Relaxed point defects in BiCa2AsO6 (Cmc21)

Each is one defect in a periodic cell, named by the atoms that it adds and removes. Nearby atoms may have rearranged, and its site needn't be the most stable one. Unless it was free, the lattice is the bulk crystal's, which may come from another functional.

O in place of one Ca atom (As8Bi8Ca15O49, charge -4), loosely relaxed in r2SCAN:
80
Lattice="-8.872 0 5.5524 -8.872 0 -5.5524 0 -11.9262 0" pbc="T T T"
As -8.966 -3.651 -5.175
O -10.335 -2.85 -4.559
O -7.542 -2.942 -4.581
O -9.056 -5.172 -4.405
O -10.164 -11.714 -4.052
O -8.905 -8.254 -4.125
O -7.452 -11.788 -4.04
Bi -4.501 -7.016 -2.748
Ca -7.217 -4.768 -2.714
Ca -10.699 -4.677 -2.687
Bi -8.852 -0.943 -2.697
Ca -6.057 -10.659 -2.601
Ca -11.546 -10.595 -2.626
Bi -13.449 -6.999 -2.643
As -8.808 -8.163 -2.459
As -13.396 -2.151 -2.452
As -4.466 -2.244 -2.407
O -7.397 -8.857 -1.8
O -8.825 -6.573 -1.8
O -12.046 -2.986 -1.829
O -5.893 -2.972 -1.819
O -3.079 -3 -1.796
O -10.171 -8.903 -1.736
O -4.486 -0.704 -1.655
O -13.247 -0.618 -1.723
O -4.188 -9.792 -1.385
O -8.94 -3.691 -1.415
O -10.237 -11.921 -1.257
O -7.483 -11.908 -1.267
O -13.322 -9.725 -1.315
O -11.893 -6.016 -1.293
O -5.858 -5.993 -1.258
O -3.142 -5.978 -1.275
O -14.53 -5.742 -1.29
Bi -17.666 -10.716 0.019
Ca -10.604 -7.29 0.034
Ca -6.201 -1.319 0.043
Ca -7.144 -7.234 0.12
Ca -1.526 -7.047 0.085
Bi -4.488 -4.892 0.064
Bi -13.188 -4.833 0.089
Ca -15.012 -1.19 0.135
Ca -11.586 -1.237 0.099
Ca -2.728 -1.092 0.13
Bi -8.826 -10.801 0.264
As -4.283 -9.725 0.31
As -8.949 -3.744 0.287
As -13.217 -9.843 0.38
O -5.762 -9.045 0.809
O -13.243 -11.462 0.937
O -11.717 -9.208 0.905
O -8.857 -5.302 0.94
O -10.403 -3.121 0.914
O -7.617 -2.921 0.939
O -4.269 -11.28 1.029
O -2.983 -8.911 1.027
O -14.466 -9.08 1.212
O -8.924 -7.925 1.321
O -4.471 -2.157 1.404
O -11.895 -6.074 1.461
O -5.871 -5.907 1.499
O -3.162 -5.899 1.501
O -13.336 -2.207 1.454
O -10.161 -0.135 1.484
O -7.371 -0.068 1.47
O -14.516 -5.685 1.59
O -8.729 -10.026 2.622
Ca -6.398 -10.382 2.845
Ca -10.597 -4.844 2.848
Ca -11.061 -10.418 2.898
Bi -8.721 -1.052 2.889
As -8.747 -8.189 3.038
Ca -7.282 -4.898 3.014
O -7.083 -8.274 3.473
O -9.005 -6.467 3.555
O -5.978 -2.793 3.701
O -10.145 -8.648 4.046
O -8.975 -3.711 4.238
O -7.396 -11.906 4.308
O -10.144 -0.045 4.331

O in place of one Ca atom (As8Bi8Ca15O49, charge +1, atomic moments summing to 0.9 μB), loosely relaxed in r2SCAN:
80
Lattice="-8.872 0 5.5524 -8.872 0 -5.5524 0 -11.9262 0" pbc="T T T"
As -8.923 -3.731 -5.233
O -7.492 -3.067 -4.594
O -10.291 -2.913 -4.624
O -9.031 -5.255 -4.464
O -7.485 -11.865 -4.084
O -10.193 -11.774 -4.095
O -8.915 -8.338 -4.097
Ca -10.669 -4.629 -2.813
Bi -8.892 -1.033 -2.785
Ca -6.159 -10.681 -2.657
Ca -11.502 -10.596 -2.662
Ca -7.263 -4.788 -2.721
As -13.4 -2.214 -2.481
As -8.849 -8.183 -2.437
As -4.475 -2.26 -2.424
O -8.807 -6.586 -1.793
O -14.751 -3.036 -1.85
O -12.024 -2.981 -1.788
O -5.871 -3.032 -1.815
O -3.104 -3.046 -1.785
O -13.383 -0.667 -1.765
O -7.49 -8.937 -1.723
O -10.268 -8.838 -1.723
O -4.474 -0.697 -1.723
O -5.733 -6.076 -1.47
O -8.944 -3.768 -1.452
O -4.338 -9.639 -1.363
O -11.998 -5.935 -1.385
O -13.283 -9.719 -1.327
O -3.028 -6.141 -1.316
O -7.523 -0.067 -1.31
O -10.242 -0.021 -1.31
O -14.835 -5.986 -1.039
Bi -4.399 -4.933 -0.078
Bi -8.842 -10.863 0.04
Bi -17.661 -10.746 0.023
Ca -10.623 -7.255 0.039
Ca -7.143 -7.256 0.037
Bi -12.958 -4.618 -0.021
Ca -1.421 -7.154 0.058
O -15.506 -6.424 0.051
Ca -6.286 -1.377 0.056
Ca -15.071 -1.267 0.112
Ca -11.62 -1.162 0.089
Ca -2.714 -1.133 0.09
As -9.047 -3.847 0.234
As -4.369 -9.681 0.339
As -13.282 -9.771 0.374
O -10.577 -3.283 0.771
O -8.936 -5.41 0.916
O -13.19 -11.38 0.989
O -4.313 -11.244 1.013
O -11.876 -9.003 1.002
O -5.766 -8.944 0.972
O -7.752 -3.022 0.97
O -3.073 -8.818 1.059
O -14.598 -9.078 1.162
O -14.868 -6.002 1.169
O -8.9 -8.181 1.303
O -3.029 -5.981 1.376
O -13.325 -2.274 1.425
O -4.478 -2.231 1.379
O -5.761 -5.956 1.495
O -12.062 -5.915 1.463
O -10.192 -0.018 1.463
O -7.473 -0.007 1.478
Bi -4.301 -7.169 2.583
Ca -11.461 -10.626 2.831
Bi -13.171 -7.242 2.848
Ca -7.268 -4.757 2.787
Bi -8.84 -1.074 2.849
Ca -6.149 -10.681 2.868
Ca -10.619 -4.773 2.865
As -8.833 -8.112 3.008
O -7.486 -8.954 3.547
O -8.881 -6.488 3.554
O -10.244 -8.793 3.711
O -10.193 -11.898 4.246
O -8.917 -3.775 4.179
O -7.479 -0.043 4.257

O in place of one Ca atom (As8Bi8Ca15O49, charge -1, atomic moments summing to 0.9 μB), loosely relaxed in r2SCAN:
80
Lattice="-8.872 0 5.5524 -8.872 0 -5.5524 0 -11.9262 0" pbc="T T T"
As -9.012 -3.692 -5.246
O -7.67 -2.864 -4.634
O -9.078 -5.196 -4.432
O -10.204 -11.795 -4.112
O -7.502 -11.844 -4.09
O -8.932 -8.33 -4.088
Bi -13.33 -7.009 -2.755
Ca -10.733 -4.567 -2.824
Bi -8.897 -1.055 -2.823
Ca -6.108 -10.752 -2.652
Ca -11.5 -10.587 -2.676
Bi -4.326 -7.26 -2.707
Ca -7.352 -4.842 -2.634
As -4.543 -2.278 -2.468
As -13.435 -2.107 -2.511
As -8.8 -8.227 -2.427
O -5.95 -3.027 -1.857
O -12.075 -2.91 -1.851
O -7.426 -9.003 -1.77
O -3.157 -3.038 -1.846
O -13.341 -0.551 -1.816
O -10.179 -8.919 -1.676
O -8.739 -6.658 -1.73
O -4.54 -0.729 -1.721
O -14.421 -5.707 -1.464
O -4.304 -9.771 -1.393
O -5.742 -6.106 -1.448
O -11.768 -5.978 -1.37
O -9.012 -3.758 -1.406
O -13.264 -9.719 -1.322
O -3.036 -6.124 -1.304
O -7.539 -0.104 -1.329
O -10.247 -0.039 -1.317
Bi -13.045 -4.728 -0.159
Bi -4.451 -4.955 -0.054
Bi -8.845 -10.879 0.009
Bi -17.692 -10.739 0.017
Ca -7.088 -7.341 0.03
Ca -6.298 -1.408 0.032
Ca -10.583 -7.257 0.067
Ca -1.497 -7.143 0.108
Ca -15.096 -1.231 0.074
Ca -11.615 -1.2 0.097
Ca -2.764 -1.125 0.056
As -4.301 -9.734 0.308
As -9.036 -3.822 0.289
As -13.241 -9.807 0.372
O -5.72 -9.02 0.909
O -2.934 -8.951 0.935
O -10.449 -3.107 0.911
O -1.556 -2.929 0.882
O -13.144 -11.422 0.97
O -4.294 -11.286 1.027
O -11.821 -9.061 0.985
O -9.045 -5.393 0.95
O -7.647 -3.096 0.954
O -14.98 -5.292 1.064
O -14.57 -9.166 1.175
O -8.861 -8.198 1.333
O -12.15 -5.998 1.44
O -5.854 -5.969 1.38
O -3.136 -5.925 1.428
O -13.402 -2.227 1.391
O -4.517 -2.185 1.352
O -10.16 -0.023 1.461
O -7.447 -0.015 1.457
O -15.111 -6.522 1.559
Ca -6.114 -10.651 2.828
Ca -11.409 -10.615 2.82
Ca -10.68 -4.779 2.824
Bi -8.802 -1.076 2.839
Ca -7.204 -4.768 2.892
As -8.777 -8.101 3.039
O -7.38 -8.881 3.542
O -8.891 -6.488 3.582
O -10.152 -8.848 3.746
O -5.982 -2.792 3.681
O -10.189 -11.924 4.237
O -7.485 -11.892 4.226
O -8.991 -3.786 4.168

O in place of one Ca atom (As8Bi8Ca15O49, charge -3, atomic moments summing to 0.9 μB), loosely relaxed in r2SCAN:
80
Lattice="-8.872 0 5.5524 -8.872 0 -5.5524 0 -11.9262 0" pbc="T T T"
Bi -8.794 -10.686 -5.459
As -8.975 -3.65 -5.181
O -7.546 -2.941 -4.595
O -10.34 -2.835 -4.57
O -9.077 -5.165 -4.394
O -10.171 -11.749 -4.054
O -8.919 -8.272 -4.083
O -7.454 -11.828 -4.047
Bi -4.5 -7.039 -2.772
Bi -8.856 -1.036 -2.763
Ca -7.22 -4.797 -2.738
Ca -10.726 -4.642 -2.681
Ca -6.028 -10.722 -2.601
Ca -11.56 -10.634 -2.618
Bi -13.451 -6.977 -2.629
As -13.383 -2.107 -2.472
As -8.806 -8.214 -2.418
As -4.498 -2.241 -2.422
O -7.402 -8.939 -1.771
O -12.065 -2.957 -1.806
O -5.904 -3 -1.826
O -3.094 -2.975 -1.816
O -13.235 -0.563 -1.765
O -10.163 -8.959 -1.683
O -8.805 -6.634 -1.743
O -4.529 -0.706 -1.66
O -4.164 -9.782 -1.387
O -8.935 -3.729 -1.402
O -13.318 -9.707 -1.319
O -11.883 -6.014 -1.273
O -5.856 -6.018 -1.284
O -3.133 -6.009 -1.26
O -14.525 -5.662 -1.339
O -10.232 -0.083 -1.281
O -7.49 -0.086 -1.301
Bi -4.502 -4.913 0.048
Bi -8.833 -10.909 0.111
Ca -10.591 -7.27 0.054
Ca -7.123 -7.255 0.094
Bi -13.185 -4.829 0.096
Ca -6.222 -1.389 0.059
Ca -11.598 -1.256 0.125
Ca -15.027 -1.156 0.079
Ca -2.731 -1.077 0.077
Ca -1.564 -7.042 0.174
As -4.262 -9.712 0.309
As -8.957 -3.802 0.296
As -13.238 -9.825 0.375
O -5.731 -9.013 0.816
O -13.23 -11.45 0.927
O -11.76 -9.15 0.921
O -8.908 -5.372 0.937
O -10.386 -3.13 0.931
O -4.28 -11.264 1.033
O -2.949 -8.922 1.03
O -7.604 -3.028 0.979
O -14.509 -9.112 1.216
O -13.379 -2.194 1.439
O -4.445 -2.155 1.387
O -8.892 -7.939 1.45
O -11.883 -6.061 1.484
O -5.894 -5.921 1.484
O -3.181 -5.884 1.523
O -10.171 -0.111 1.484
O -7.393 -0.08 1.454
O -14.524 -5.721 1.554
O -8.725 -9.869 2.391
Ca -6.325 -10.395 2.788
Ca -11.076 -10.358 2.858
Ca -10.616 -4.814 2.881
Bi -8.746 -1.031 2.878
Ca -7.239 -4.754 2.961
As -8.684 -8.057 3.193
O -7.073 -8.339 3.62
O -8.945 -6.388 3.641
O -5.991 -2.709 3.668
O -10.017 -8.677 4.136
O -8.982 -3.68 4.233
O -10.139 -11.872 4.296
O -7.431 -11.801 4.252

O in place of one Bi atom (As8Bi7Ca16O49, charge +1, atomic moments summing to 1.7 μB), loosely relaxed in r2SCAN:
80
Lattice="-8.872 0 5.5524 -8.872 0 -5.5524 0 -11.9262 0" pbc="T T T"
As -8.875 -3.832 -5.243
O -8.868 -5.405 -4.584
O -10.261 -3.098 -4.575
O -7.501 -3.083 -4.567
O -8.873 -8.175 -4.15
O -10.377 -0.161 -3.953
O -7.369 -0.148 -3.954
Ca -11.514 -10.557 -2.774
Ca -6.23 -10.551 -2.774
Bi -13.31 -7.037 -2.76
Bi -4.439 -7.035 -2.761
Bi -8.869 -0.923 -2.775
Ca -10.647 -4.682 -2.712
Ca -7.102 -4.68 -2.713
As -8.872 -8.091 -2.468
As -13.403 -2.162 -2.451
As -4.346 -2.163 -2.452
O -10.248 -8.842 -1.79
O -7.492 -8.835 -1.792
O -8.875 -6.516 -1.779
O -12.006 -2.874 -1.784
O -5.747 -2.871 -1.785
O -13.487 -0.604 -1.732
O -4.258 -0.605 -1.733
O -13.278 -9.737 -1.404
O -4.465 -9.738 -1.402
O -8.875 -3.628 -1.44
O -10.211 -11.869 -1.262
O -7.533 -11.865 -1.262
O -14.679 -6.012 -1.313
O -11.973 -5.97 -1.323
O -5.774 -5.967 -1.324
O -3.067 -6.017 -1.313
Bi -8.874 -10.772 0.049
Bi -13.344 -4.89 0.021
Bi -4.398 -4.892 0.021
Ca -11.649 -1.19 0.025
Ca -6.099 -1.188 0.025
Ca -16.007 -7.284 0.067
Ca -1.74 -7.29 0.067
Ca -10.627 -7.204 0.052
Ca -7.118 -7.201 0.052
Ca -15.07 -1.337 0.152
Ca -2.68 -1.343 0.151
As -13.258 -9.759 0.29
As -4.489 -9.761 0.292
As -8.875 -3.72 0.25
O -11.836 -9.065 0.925
O -5.91 -9.064 0.924
O -14.615 -8.978 0.95
O -8.872 -5.273 0.947
O -10.21 -2.904 0.95
O -7.542 -2.899 0.948
O -13.276 -11.322 0.996
O -4.473 -11.324 0.997
O -3.131 -8.982 0.954
O -8.872 -8.13 1.359
O -11.96 -5.918 1.447
O -5.786 -5.916 1.447
O -13.273 -2.193 1.407
O -4.477 -2.193 1.408
O -3.069 -5.952 1.457
O -14.677 -5.947 1.457
O -10.238 -0.027 1.512
O -7.508 -0.025 1.513
Bi -8.872 -1.356 2.477
Ca -11.566 -10.599 2.843
Ca -6.179 -10.597 2.843
Ca -10.601 -4.767 2.872
Ca -7.146 -4.765 2.87
As -8.872 -8.138 3.062
O -10.277 -8.864 3.677
O -7.465 -8.86 3.677
O -8.874 -6.551 3.719
O -11.811 -2.913 3.703
O -5.942 -2.907 3.703
O -8.873 -3.748 4.166
O -9.989 -11.912 4.319
O -7.759 -11.909 4.318
O -8.874 -11.511 4.99

O in place of one Bi atom (As8Bi7Ca16O49, charge +3), loosely relaxed in r2SCAN:
80
Lattice="-8.872 0 5.5524 -8.872 0 -5.5524 0 -11.9262 0" pbc="T T T"
As -8.865 -3.748 -5.201
O -8.892 -11.426 -5.006
O -8.854 -5.314 -4.516
O -10.254 -3.022 -4.521
O -7.491 -2.999 -4.517
O -10.012 -11.808 -4.276
O -7.766 -11.792 -4.279
O -8.881 -8.119 -4.133
Ca -11.562 -10.563 -2.776
Ca -6.216 -10.544 -2.784
Bi -13.322 -7.041 -2.764
Bi -4.438 -7.033 -2.755
Ca -10.577 -4.728 -2.678
Ca -7.167 -4.714 -2.672
Bi -8.874 -1.267 -2.578
As -8.885 -8.068 -2.458
As -13.187 -2.241 -2.436
As -4.54 -2.245 -2.448
O -10.269 -8.838 -1.809
O -7.502 -8.834 -1.805
O -11.728 -2.861 -1.798
O -5.996 -2.865 -1.806
O -4.434 -0.682 -1.751
O -8.889 -6.503 -1.733
O -14.444 -3.148 -1.702
O -3.272 -3.145 -1.732
O -13.293 -0.677 -1.744
O -10.243 -0.053 -1.453
O -7.506 -0.051 -1.457
O -13.299 -9.739 -1.397
O -4.475 -9.731 -1.396
O -14.654 -6.06 -1.281
O -3.104 -6.074 -1.283
O -11.988 -5.998 -1.315
O -5.774 -6.008 -1.315
O -8.869 -3.482 -1.18
Bi -8.882 -10.692 -0.159
Bi -13.349 -4.919 0.023
Bi -4.405 -4.915 0.029
Ca -15.088 -1.391 -0.041
Ca -2.652 -1.418 -0.049
Ca -1.74 -7.352 0.054
Ca -16.031 -7.329 0.053
Ca -10.653 -7.27 0.092
Ca -7.119 -7.255 0.096
Ca -11.672 -1.143 0.084
Ca -6.068 -1.149 0.077
As -13.289 -9.772 0.304
As -4.491 -9.767 0.305
As -8.857 -3.533 0.518
O -11.873 -9.087 0.946
O -5.9 -9.072 0.949
O -13.389 -11.348 0.986
O -4.409 -11.343 0.989
O -14.62 -8.957 0.989
O -3.15 -8.972 0.994
O -8.879 -5.102 1.149
O -10.194 -11.727 1.281
O -7.57 -11.743 1.27
O -10.148 -2.663 1.276
O -7.543 -2.7 1.262
O -8.886 -8.121 1.37
O -13.351 -2.279 1.404
O -4.384 -2.271 1.42
O -14.667 -5.919 1.474
O -11.966 -5.911 1.472
O -5.794 -5.918 1.477
O -3.079 -5.94 1.474
Bi -8.883 -0.951 2.518
Ca -11.532 -10.675 2.894
Ca -6.238 -10.67 2.885
Ca -7.131 -4.714 2.949
Ca -10.602 -4.74 2.959
As -8.884 -8.148 3.078
O -10.296 -8.874 3.681
O -7.468 -8.866 3.678
O -8.885 -6.573 3.78
O -10.36 -0.561 3.837
O -7.379 -0.583 3.818
O -8.867 -3.663 4.205

O in place of one Bi atom (As8Bi7Ca16O49, charge -1), loosely relaxed in r2SCAN:
80
Lattice="-8.872 0 5.5524 -8.872 0 -5.5524 0 -11.9262 0" pbc="T T T"
As -8.868 -3.835 -5.26
O -8.868 -5.4 -4.572
O -10.26 -3.101 -4.612
O -7.472 -3.104 -4.617
O -8.877 -8.15 -4.161
O -10.416 -0.109 -3.946
O -7.332 -0.114 -3.942
Bi -13.307 -7.043 -2.77
Bi -4.44 -7.043 -2.773
Bi -8.875 -0.983 -2.845
Ca -11.508 -10.595 -2.75
Ca -6.248 -10.589 -2.749
Ca -10.635 -4.664 -2.718
Ca -7.104 -4.66 -2.719
As -8.88 -8.088 -2.477
As -13.371 -2.161 -2.465
As -4.365 -2.159 -2.464
O -14.754 -2.95 -1.859
O -2.98 -2.947 -1.861
O -10.274 -8.805 -1.814
O -7.489 -8.807 -1.81
O -8.88 -6.518 -1.778
O -11.974 -2.883 -1.806
O -5.761 -2.884 -1.804
O -13.456 -0.608 -1.741
O -4.281 -0.606 -1.74
O -13.304 -9.716 -1.38
O -4.451 -9.718 -1.379
O -8.868 -3.781 -1.413
O -14.679 -6.005 -1.322
O -11.97 -5.959 -1.332
O -5.776 -5.961 -1.331
O -3.07 -6.006 -1.321
O -10.243 -11.816 -1.232
O -7.501 -11.819 -1.23
Bi -8.872 -10.791 0.032
Ca -10.618 -7.195 0.05
Bi -13.348 -4.875 0.002
Bi -4.4 -4.87 0.003
Ca -11.601 -1.189 0.032
Ca -6.14 -1.186 0.034
Ca -16.001 -7.286 0.065
Ca -1.752 -7.291 0.065
Ca -7.135 -7.191 0.05
Ca -15.114 -1.254 0.138
Ca -2.623 -1.262 0.133
As -13.245 -9.734 0.316
As -4.512 -9.736 0.316
As -8.868 -3.771 0.273
O -11.832 -9.016 0.939
O -5.923 -9.012 0.937
O -10.251 -3.004 0.909
O -7.485 -3.007 0.911
O -13.255 -11.295 1.013
O -4.508 -11.295 1.015
O -14.593 -8.938 0.984
O -3.163 -8.941 0.984
O -8.87 -5.321 1.003
O -8.877 -8.091 1.378
O -11.969 -5.914 1.439
O -5.776 -5.915 1.438
O -13.283 -2.186 1.395
O -4.454 -2.186 1.393
O -14.675 -5.935 1.452
O -3.07 -5.934 1.452
O -10.25 -0.031 1.513
O -7.502 -0.034 1.515
Bi -8.877 -1.255 2.6
Ca -10.6 -4.744 2.843
Ca -7.141 -4.74 2.841
Ca -11.514 -10.628 2.894
Ca -6.24 -10.627 2.894
As -8.877 -8.112 3.075
O -10.291 -8.821 3.686
O -7.465 -8.823 3.687
O -8.876 -6.536 3.757
O -8.871 -3.771 4.151
O -10.044 -0.067 4.219
O -7.705 -0.073 4.223
O -8.875 -11.744 5.084

O in place of one Bi atom (As8Bi7Ca16O49, charge -3), loosely relaxed in r2SCAN:
80
Lattice="-8.872 0 5.5524 -8.872 0 -5.5524 0 -11.9262 0" pbc="T T T"
As -8.903 -3.906 -5.31
O -7.527 -3.17 -4.651
O -8.863 -5.475 -4.625
O -8.859 -8.129 -4.194
O -9.645 -11.273 -3.889
O -10.764 -0.353 -3.924
O -6.979 -0.348 -3.835
Ca -10.619 -4.718 -2.756
Ca -7.151 -4.732 -2.757
Bi -8.679 -0.943 -2.772
Ca -6.134 -10.651 -2.734
Ca -11.485 -10.631 -2.684
As -8.856 -8.099 -2.513
As -13.255 -2.196 -2.467
As -4.56 -2.186 -2.51
O -7.444 -8.795 -1.876
O -3.222 -3.056 -1.877
O -14.625 -3.019 -1.858
O -11.89 -2.999 -1.855
O -5.956 -2.927 -1.893
O -10.272 -8.747 -1.834
O -8.835 -6.51 -1.83
O -13.247 -0.67 -1.705
O -4.49 -0.669 -1.727
O -13.273 -9.714 -1.359
O -4.416 -9.706 -1.356
O -14.685 -5.996 -1.353
O -11.978 -5.988 -1.366
O -5.75 -5.973 -1.368
O -8.883 -3.784 -1.435
O -3.043 -6.013 -1.344
O -10.209 -11.883 -1.218
O -7.491 -11.821 -1.243
Ca -2.69 -1.433 -0.084
Ca -15.988 -7.294 0.036
Ca -1.742 -7.325 0.04
Ca -7.131 -7.168 0.011
Ca -10.578 -7.145 0.023
Bi -13.331 -4.853 -0.046
Bi -4.388 -4.864 -0.035
Ca -15.103 -1.35 0
Bi -8.892 -10.761 0.078
Ca -11.533 -1.147 0.123
Ca -6.191 -1.127 0.136
As -13.203 -9.698 0.336
As -4.506 -9.717 0.34
As -8.872 -3.75 0.257
O -1.485 -3.264 0.835
O -5.857 -8.86 0.91
O -11.853 -8.847 0.914
O -10.285 -3.049 0.887
O -7.455 -3.043 0.87
O -4.626 -11.258 1.04
O -14.598 -8.959 0.982
O -3.122 -8.98 1.005
O -8.869 -5.321 0.961
O -13.112 -11.228 1.07
O -8.854 -8.058 1.353
O -3.085 -5.98 1.416
O -14.656 -5.95 1.413
O -11.951 -5.888 1.415
O -5.784 -5.901 1.415
O -13.297 -2.214 1.355
O -4.452 -2.189 1.392
O -10.204 -11.786 1.491
O -7.533 -11.782 1.459
Bi -4.469 -7.07 2.742
Bi -13.273 -7.047 2.732
Ca -10.635 -4.666 2.797
Ca -7.129 -4.686 2.794
Bi -8.851 -1.016 2.935
Ca -11.459 -10.694 2.996
Ca -6.241 -10.679 2.957
As -8.848 -8.072 3.049
O -10.262 -8.78 3.659
O -7.42 -8.758 3.65
O -8.858 -6.5 3.733
O -8.878 -3.792 4.103
O -10.357 -0.234 4.17
O -7.383 -0.159 4.157

O in place of one Bi atom (As8Bi7Ca16O49, charge -5), loosely relaxed in r2SCAN:
80
Lattice="-8.872 0 5.5524 -8.872 0 -5.5524 0 -11.9262 0" pbc="T T T"
As -8.811 -3.937 -5.35
O -8.816 -5.512 -4.695
O -8.819 -8.157 -4.191
O -9.834 -11.487 -3.942
O -7.095 -0.24 -3.85
O -10.993 -0.508 -3.746
Ca -7.203 -4.834 -2.784
Ca -10.838 -4.39 -2.775
Ca -6.095 -10.692 -2.677
Bi -8.699 -0.964 -2.732
Ca -11.519 -10.632 -2.612
As -8.846 -8.147 -2.507
As -4.535 -2.259 -2.514
As -13.322 -1.825 -2.463
O -3.162 -3.124 -1.974
O -5.947 -3.046 -2.012
O -7.49 -8.93 -1.851
O -10.292 -8.755 -1.854
O -8.794 -6.58 -1.799
O -14.631 -2.852 -1.78
O -11.976 -2.745 -1.737
O -4.508 -0.746 -1.715
O -2.915 -6.17 -1.478
O -5.866 -6.124 -1.489
O -8.947 -3.816 -1.476
O -14.68 -5.897 -1.398
O -11.976 -5.853 -1.399
O -4.383 -9.755 -1.305
O -13.262 -9.606 -1.307
O -13.326 -0.464 -1.279
O -10.134 -11.843 -1.199
O -7.43 -0.005 -1.189
Bi -4.407 -4.838 -0.108
Bi -13.353 -4.74 -0.053
Ca -15.974 -7.242 -0.016
Ca -7.141 -7.155 0.027
Ca -10.581 -7.071 -0.034
Ca -2.729 -1.56 -0.047
Ca -15.116 -1.322 0.042
Bi -8.773 -10.793 0.126
Ca -1.717 -7.289 0.053
Ca -11.549 -1.135 0.111
As -8.932 -3.771 0.217
Ca -6.085 -1.257 0.214
As -4.485 -9.696 0.388
As -13.203 -9.62 0.39
O -4.489 -2.844 0.697
O -1.344 -3.22 0.812
O -7.532 -3.036 0.819
O -5.839 -8.818 0.9
O -11.846 -8.745 0.908
O -8.898 -5.343 0.91
O -16.307 -3.224 0.874
O -10.326 -3.067 0.867
O -3.098 -8.957 1.039
O -14.634 -8.917 0.99
O -4.616 -11.215 1.138
O -13.09 -11.089 1.246
O -14.656 -5.915 1.341
O -11.959 -5.827 1.347
O -8.889 -8.064 1.36
O -3.032 -5.896 1.417
O -5.808 -5.849 1.398
O -13.295 -2.158 1.355
O -10.152 -11.769 1.507
O -7.451 -11.828 1.518
Bi -13.263 -7.023 2.693
Bi -4.445 -6.957 2.714
Ca -6.97 -4.457 2.742
Ca -10.579 -4.762 2.776
Ca -11.442 -10.72 3.033
Bi -8.861 -1.022 2.962
Ca -6.191 -10.743 3.082
As -8.828 -8.121 3.056
O -7.366 -8.776 3.615
O -10.182 -8.897 3.71
O -8.847 -6.568 3.767
O -8.822 -3.825 4.064
O -10.419 -0.331 4.175
O -7.487 -0.127 4.234

O in place of one Bi atom (As8Bi7Ca16O49, charge +2, atomic moments summing to 0.9 μB), loosely relaxed in r2SCAN:
80
Lattice="-8.872 0 5.5524 -8.872 0 -5.5524 0 -11.9262 0" pbc="T T T"
As -8.867 -3.739 -5.208
O -8.888 -11.397 -4.992
O -8.861 -5.295 -4.507
O -10.245 -3 -4.521
O -7.496 -2.985 -4.523
O -10 -11.803 -4.316
O -7.771 -11.793 -4.321
O -8.883 -8.112 -4.141
Ca -11.585 -10.573 -2.766
Ca -6.191 -10.56 -2.772
Bi -13.325 -7.045 -2.726
Bi -4.435 -7.048 -2.728
Ca -10.611 -4.76 -2.67
Ca -7.135 -4.753 -2.672
As -8.883 -8.069 -2.464
As -13.184 -2.226 -2.458
As -4.546 -2.229 -2.463
Bi -8.875 -1.337 -2.543
O -10.254 -8.861 -1.811
O -7.51 -8.856 -1.81
O -14.479 -3.097 -1.776
O -3.25 -3.105 -1.788
O -11.719 -2.84 -1.829
O -6.009 -2.846 -1.833
O -8.886 -6.515 -1.727
O -13.281 -0.671 -1.733
O -4.447 -0.678 -1.73
O -10.235 -0.068 -1.468
O -7.512 -0.07 -1.472
O -13.305 -9.784 -1.391
O -4.472 -9.786 -1.388
O -14.66 -6.04 -1.26
O -11.963 -6.005 -1.291
O -5.795 -6.005 -1.29
O -3.099 -6.049 -1.258
O -8.869 -3.455 -1.18
Bi -8.878 -10.693 -0.171
Ca -15.075 -1.426 -0.092
Ca -2.66 -1.446 -0.096
Ca -16.002 -7.297 0.07
Ca -10.677 -7.257 0.106
Ca -1.768 -7.317 0.07
Ca -7.095 -7.243 0.108
Bi -13.328 -4.905 0.062
Bi -4.425 -4.908 0.06
Ca -6.057 -1.154 0.076
Ca -11.683 -1.149 0.079
As -13.3 -9.791 0.305
As -4.479 -9.786 0.308
As -8.854 -3.527 0.521
O -11.876 -9.108 0.928
O -5.9 -9.095 0.929
O -13.377 -11.36 1.009
O -4.414 -11.352 1.019
O -14.658 -9.009 0.965
O -3.117 -9.014 0.97
O -8.879 -5.096 1.138
O -10.198 -11.723 1.27
O -7.565 -11.742 1.26
O -7.548 -2.684 1.26
O -10.134 -2.639 1.274
O -8.886 -8.128 1.373
O -13.368 -2.206 1.398
O -4.361 -2.205 1.402
O -14.674 -5.952 1.495
O -3.079 -5.954 1.495
O -11.935 -5.944 1.502
O -5.818 -5.938 1.5
Bi -8.882 -0.935 2.524
Ca -11.536 -10.657 2.883
Ca -6.235 -10.653 2.876
Ca -10.628 -4.761 2.97
Ca -7.106 -4.732 2.964
As -8.886 -8.149 3.083
O -10.295 -8.876 3.69
O -7.478 -8.875 3.692
O -8.886 -6.574 3.783
O -10.349 -0.52 3.837
O -7.401 -0.532 3.829
O -8.872 -3.658 4.198
